Relaxed structures from a DFT study of SiClI adsorbed on Si-terminated tetragonal WSi2(112)

They can include metastable forms and reference structures, such as a clean host or a free molecule. Learned potentials proposed many of the starting structures, and made any amorphous part.

A slab (ClISi61W24), relaxed in rev-vdW-DF2 with the first 48 atoms held:
87
Lattice="12.8777 0 0 -3.2607 9.6582 0 0 0 25" pbc="T T F"
Si 3.079 3.092 6
Si 9.518 3.092 6
Si -0.154 6.311 6
Si 6.285 6.311 6
Si 3.051 9.531 6
Si 9.49 9.531 6
Si 5.51 2.3 6.67
Si 11.949 2.3 6.67
Si 2.276 5.519 6.67
Si 8.715 5.519 6.67
Si -0.957 8.739 6.67
Si 5.482 8.739 6.67
W 1.479 1.485 7.322
W 7.918 1.485 7.322
W 4.685 4.705 7.322
W 11.124 4.705 7.322
W 1.451 7.924 7.322
W 7.89 7.924 7.322
Si 3.887 0.671 7.973
Si 10.326 0.671 7.973
Si 0.654 3.89 7.973
Si 7.093 3.89 7.973
Si 3.86 7.109 7.973
Si 10.299 7.109 7.973
Si 3.085 3.098 8.643
Si 9.524 3.098 8.643
Si -0.148 6.317 8.643
Si 6.29 6.317 8.643
Si 3.057 9.537 8.643
Si 9.496 9.537 8.643
W 5.493 2.283 9.294
W 11.932 2.283 9.294
W 2.26 5.503 9.294
W 8.699 5.503 9.294
W -0.973 8.722 9.294
W 5.465 8.722 9.294
Si 1.462 1.468 9.946
Si 7.901 1.468 9.946
Si 4.668 4.688 9.946
Si 11.107 4.688 9.946
Si 1.435 7.907 9.946
Si 7.874 7.907 9.946
Si 3.893 0.676 10.616
Si 10.332 0.676 10.616
Si 0.66 3.896 10.616
Si 7.099 3.896 10.616
Si 3.866 7.115 10.616
Si 10.304 7.115 10.616
W 3.076 3.09 11.283
W 9.519 3.086 11.275
W -0.155 6.304 11.269
W 6.28 6.304 11.273
W 3.047 9.525 11.272
W 9.487 9.537 11.28
Si 5.501 2.294 11.883
Si 11.951 2.304 11.921
Si 2.256 5.524 11.887
Si 8.715 5.514 11.88
Si -0.963 8.741 11.883
Si 5.471 8.733 11.873
Si 4.703 4.676 12.706
Si 7.9 1.446 12.755
Si 1.453 1.463 12.77
Si 11.113 4.659 12.775
Si 1.449 7.89 12.753
Si 7.875 7.88 12.758
W 3.915 0.702 13.181
W 10.332 0.688 13.163
W 0.699 3.947 13.238
W 7.125 3.923 13.185
W 10.33 7.138 13.177
W 3.905 7.156 13.181
Si 3.083 2.999 13.916
Si 9.524 3.04 13.891
Si -0.144 6.277 13.868
Si 6.301 6.26 13.893
Si 9.51 9.449 13.883
Si 3.053 9.473 13.891
Si 5.778 2.167 14.385
Si 2.686 5.34 14.354
Si 8.95 5.418 14.387
Si -0.691 8.607 14.397
Si 5.724 8.631 14.373
Si 12.058 1.999 14.513
Si 0.283 3.582 15.72
Cl -0.907 4.83 16.906
I 2.065 2.724 17.258

A slab (ClISi61W24), relaxed in rev-vdW-DF2 with the first 48 atoms held:
87
Lattice="12.8777 0 0 -3.2607 9.6582 0 0 0 25" pbc="T T F"
Si 3.079 3.092 6
Si 9.518 3.092 6
Si -0.154 6.311 6
Si 6.285 6.311 6
Si 3.051 9.531 6
Si 9.49 9.531 6
Si 5.51 2.3 6.67
Si 11.949 2.3 6.67
Si 2.276 5.519 6.67
Si 8.715 5.519 6.67
Si -0.957 8.739 6.67
Si 5.482 8.739 6.67
W 1.479 1.485 7.322
W 7.918 1.485 7.322
W 4.685 4.705 7.322
W 11.124 4.705 7.322
W 1.451 7.924 7.322
W 7.89 7.924 7.322
Si 3.887 0.671 7.973
Si 10.326 0.671 7.973
Si 0.654 3.89 7.973
Si 7.093 3.89 7.973
Si 3.86 7.109 7.973
Si 10.299 7.109 7.973
Si 3.085 3.098 8.643
Si 9.524 3.098 8.643
Si -0.148 6.317 8.643
Si 6.29 6.317 8.643
Si 3.057 9.537 8.643
Si 9.496 9.537 8.643
W 5.493 2.283 9.294
W 11.932 2.283 9.294
W 2.26 5.503 9.294
W 8.699 5.503 9.294
W -0.973 8.722 9.294
W 5.465 8.722 9.294
Si 1.462 1.468 9.946
Si 7.901 1.468 9.946
Si 4.668 4.688 9.946
Si 11.107 4.688 9.946
Si 1.435 7.907 9.946
Si 7.874 7.907 9.946
Si 3.893 0.676 10.616
Si 10.332 0.676 10.616
Si 0.66 3.896 10.616
Si 7.099 3.896 10.616
Si 3.866 7.115 10.616
Si 10.304 7.115 10.616
W 3.07 3.089 11.271
W 9.511 3.093 11.283
W -0.153 6.305 11.268
W 6.288 6.297 11.268
W 3.05 9.532 11.278
W 9.488 9.527 11.274
Si 5.485 2.313 11.856
Si 11.942 2.29 11.879
Si 2.268 5.519 11.88
Si -0.958 8.739 11.876
Si 5.482 8.732 11.881
Si 8.703 5.509 11.955
Si 7.924 1.451 12.745
Si 11.14 4.697 12.67
Si 1.458 1.444 12.763
Si 4.656 4.672 12.767
Si 1.43 7.885 12.765
Si 7.893 7.885 12.753
W 3.906 0.701 13.179
W 10.362 0.703 13.182
W 0.673 3.921 13.182
W 7.098 3.923 13.239
W 3.889 7.14 13.174
W 10.347 7.137 13.177
Si 3.074 3.048 13.891
Si 9.518 3.038 13.89
Si -0.147 6.256 13.893
Si 6.276 6.279 13.864
Si 3.071 9.442 13.897
Si 9.492 9.459 13.899
Si 5.758 2.089 14.305
Si -0.687 2.174 14.378
Si 2.494 5.422 14.388
Si -0.757 8.641 14.363
Si 5.74 8.62 14.393
Si 9.221 5.374 14.611
Si 7.481 4.293 15.729
Cl 6.098 5.272 16.979
I 8.277 2.359 17.149

A slab (ClISi61W24), relaxed in rev-vdW-DF2 with the first 48 atoms held:
87
Lattice="12.8777 0 0 -3.2607 9.6582 0 0 0 25" pbc="T T F"
Si 3.079 3.092 6
Si 9.518 3.092 6
Si -0.154 6.311 6
Si 6.285 6.311 6
Si 3.051 9.531 6
Si 9.49 9.531 6
Si 5.51 2.3 6.67
Si 11.949 2.3 6.67
Si 2.276 5.519 6.67
Si 8.715 5.519 6.67
Si -0.957 8.739 6.67
Si 5.482 8.739 6.67
W 1.479 1.485 7.322
W 7.918 1.485 7.322
W 4.685 4.705 7.322
W 11.124 4.705 7.322
W 1.451 7.924 7.322
W 7.89 7.924 7.322
Si 3.887 0.671 7.973
Si 10.326 0.671 7.973
Si 0.654 3.89 7.973
Si 7.093 3.89 7.973
Si 3.86 7.109 7.973
Si 10.299 7.109 7.973
Si 3.085 3.098 8.643
Si 9.524 3.098 8.643
Si -0.148 6.317 8.643
Si 6.29 6.317 8.643
Si 3.057 9.537 8.643
Si 9.496 9.537 8.643
W 5.493 2.283 9.294
W 11.932 2.283 9.294
W 2.26 5.503 9.294
W 8.699 5.503 9.294
W -0.973 8.722 9.294
W 5.465 8.722 9.294
Si 1.462 1.468 9.946
Si 7.901 1.468 9.946
Si 4.668 4.688 9.946
Si 11.107 4.688 9.946
Si 1.435 7.907 9.946
Si 7.874 7.907 9.946
Si 3.893 0.676 10.616
Si 10.332 0.676 10.616
Si 0.66 3.896 10.616
Si 7.099 3.896 10.616
Si 3.866 7.115 10.616
Si 10.304 7.115 10.616
W 3.075 3.098 11.277
W 9.513 3.087 11.273
W -0.152 6.305 11.277
W 6.282 6.31 11.282
W 3.051 9.523 11.271
W 9.486 9.524 11.273
Si 5.503 2.303 11.881
Si 11.937 2.294 11.872
Si 2.281 5.523 11.92
Si 8.707 5.514 11.883
Si -0.957 8.734 11.878
Si 5.461 8.743 11.887
Si 7.907 7.899 12.708
Si 1.463 1.443 12.757
Si 7.912 1.449 12.756
Si 4.656 4.68 12.775
Si 11.106 4.667 12.755
Si 1.445 7.883 12.778
W 3.917 0.703 13.173
W 10.369 0.719 13.181
W 0.658 3.907 13.162
W 7.12 3.92 13.183
W 10.331 7.143 13.186
W 3.908 7.162 13.243
Si 3.097 3.019 13.881
Si 9.518 3.036 13.891
Si 6.299 6.23 13.898
Si -0.145 6.266 13.891
Si 3.058 9.492 13.881
Si 9.506 9.482 13.893
Si -0.694 2.196 14.372
Si 5.764 2.172 14.394
Si 8.984 5.388 14.387
Si -0.73 8.649 14.386
Si 5.876 8.574 14.357
Si 2.359 5.238 14.511
Si 3.538 6.75 15.734
Cl 5.007 5.923 16.986
I 2.199 8.257 17.198

A slab (ClISi61W24), relaxed in rev-vdW-DF2 with the first 48 atoms held:
87
Lattice="12.8777 0 0 -3.2607 9.6582 0 0 0 25" pbc="T T F"
Si 3.079 3.092 6
Si 9.518 3.092 6
Si -0.154 6.311 6
Si 6.285 6.311 6
Si 3.051 9.531 6
Si 9.49 9.531 6
Si 5.51 2.3 6.67
Si 11.949 2.3 6.67
Si 2.276 5.519 6.67
Si 8.715 5.519 6.67
Si -0.957 8.739 6.67
Si 5.482 8.739 6.67
W 1.479 1.485 7.322
W 7.918 1.485 7.322
W 4.685 4.705 7.322
W 11.124 4.705 7.322
W 1.451 7.924 7.322
W 7.89 7.924 7.322
Si 3.887 0.671 7.973
Si 10.326 0.671 7.973
Si 0.654 3.89 7.973
Si 7.093 3.89 7.973
Si 3.86 7.109 7.973
Si 10.299 7.109 7.973
Si 3.085 3.098 8.643
Si 9.524 3.098 8.643
Si -0.148 6.317 8.643
Si 6.29 6.317 8.643
Si 3.057 9.537 8.643
Si 9.496 9.537 8.643
W 5.493 2.283 9.294
W 11.932 2.283 9.294
W 2.26 5.503 9.294
W 8.699 5.503 9.294
W -0.973 8.722 9.294
W 5.465 8.722 9.294
Si 1.462 1.468 9.946
Si 7.901 1.468 9.946
Si 4.668 4.688 9.946
Si 11.107 4.688 9.946
Si 1.435 7.907 9.946
Si 7.874 7.907 9.946
Si 3.893 0.676 10.616
Si 10.332 0.676 10.616
Si 0.66 3.896 10.616
Si 7.099 3.896 10.616
Si 3.866 7.115 10.616
Si 10.304 7.115 10.616
W 3.087 3.086 11.288
W 9.507 3.091 11.274
W -0.141 6.321 11.325
W 6.286 6.302 11.267
W 3.049 9.532 11.273
W 9.481 9.53 11.27
Si 5.503 2.288 11.882
Si 11.936 2.296 11.878
Si 2.26 5.522 11.922
Si 8.707 5.511 11.88
Si -0.955 8.729 11.879
Si 5.481 8.738 11.874
Si 1.427 1.468 12.734
Si 7.897 1.456 12.743
Si 4.697 4.679 12.697
Si 11.075 4.672 12.749
Si 1.459 7.922 12.728
Si 7.86 7.898 12.756
W 3.914 0.702 13.179
W 10.351 0.703 13.19
W 0.669 3.906 13.163
W 7.115 3.919 13.186
W 3.91 7.133 13.156
W 10.324 7.144 13.176
Si 3.046 3.016 13.899
Si 9.484 3.094 13.896
Si -0.264 6.245 13.94
Si 6.268 6.296 13.884
Si 3.031 9.47 13.907
Si 9.431 9.542 13.884
Si 5.687 2.217 14.388
Si 11.911 2.465 14.382
Si 8.704 5.641 14.393
Si 5.516 8.779 14.372
Si -1.098 8.984 14.361
Si 2.647 5.321 14.451
Si 1.101 6.277 15.906
I 1.762 8.337 17.18
Cl 0.033 5.13 17.285

A slab (ClISi61W24), relaxed in rev-vdW-DF2 with the first 48 atoms held:
87
Lattice="12.8777 0 0 -3.2607 9.6582 0 0 0 25" pbc="T T F"
Si 3.079 3.092 6
Si 9.518 3.092 6
Si -0.154 6.311 6
Si 6.285 6.311 6
Si 3.051 9.531 6
Si 9.49 9.531 6
Si 5.51 2.3 6.67
Si 11.949 2.3 6.67
Si 2.276 5.519 6.67
Si 8.715 5.519 6.67
Si -0.957 8.739 6.67
Si 5.482 8.739 6.67
W 1.479 1.485 7.322
W 7.918 1.485 7.322
W 4.685 4.705 7.322
W 11.124 4.705 7.322
W 1.451 7.924 7.322
W 7.89 7.924 7.322
Si 3.887 0.671 7.973
Si 10.326 0.671 7.973
Si 0.654 3.89 7.973
Si 7.093 3.89 7.973
Si 3.86 7.109 7.973
Si 10.299 7.109 7.973
Si 3.085 3.098 8.643
Si 9.524 3.098 8.643
Si -0.148 6.317 8.643
Si 6.29 6.317 8.643
Si 3.057 9.537 8.643
Si 9.496 9.537 8.643
W 5.493 2.283 9.294
W 11.932 2.283 9.294
W 2.26 5.503 9.294
W 8.699 5.503 9.294
W -0.973 8.722 9.294
W 5.465 8.722 9.294
Si 1.462 1.468 9.946
Si 7.901 1.468 9.946
Si 4.668 4.688 9.946
Si 11.107 4.688 9.946
Si 1.435 7.907 9.946
Si 7.874 7.907 9.946
Si 3.893 0.676 10.616
Si 10.332 0.676 10.616
Si 0.66 3.896 10.616
Si 7.099 3.896 10.616
Si 3.866 7.115 10.616
Si 10.304 7.115 10.616
W 3.07 3.091 11.27
W 9.515 3.093 11.271
W -0.165 6.311 11.275
W 6.294 6.305 11.289
W 3.064 9.542 11.322
W 9.49 9.522 11.267
Si 5.511 2.29 11.881
Si 11.947 2.299 11.875
Si 2.264 5.514 11.876
Si 8.709 5.508 11.881
Si -0.965 8.731 11.88
Si 5.465 8.743 11.919
Si 7.925 1.484 12.723
Si 4.633 4.687 12.736
Si 11.103 4.676 12.745
Si 1.404 7.892 12.746
Si 7.9 7.899 12.703
Si 1.449 1.459 12.756
W 3.913 0.704 13.176
W 10.374 0.694 13.16
W 0.679 3.922 13.19
W 7.121 3.919 13.184
W 3.876 7.126 13.157
W 10.32 7.14 13.187
Si 9.505 3.041 13.89
Si 3.019 3.103 13.884
Si 6.252 6.239 13.899
Si -0.189 6.315 13.897
Si 2.939 9.456 13.941
Si 9.473 9.516 13.884
Si 11.986 2.335 14.375
Si 5.366 2.543 14.366
Si 8.881 5.448 14.389
Si 2.233 5.697 14.376
Si -0.965 8.86 14.396
Si 5.827 8.544 14.455
Si 4.295 9.537 15.906
Cl 8.118 1.631 16.91
I 2.916 8.267 17.543
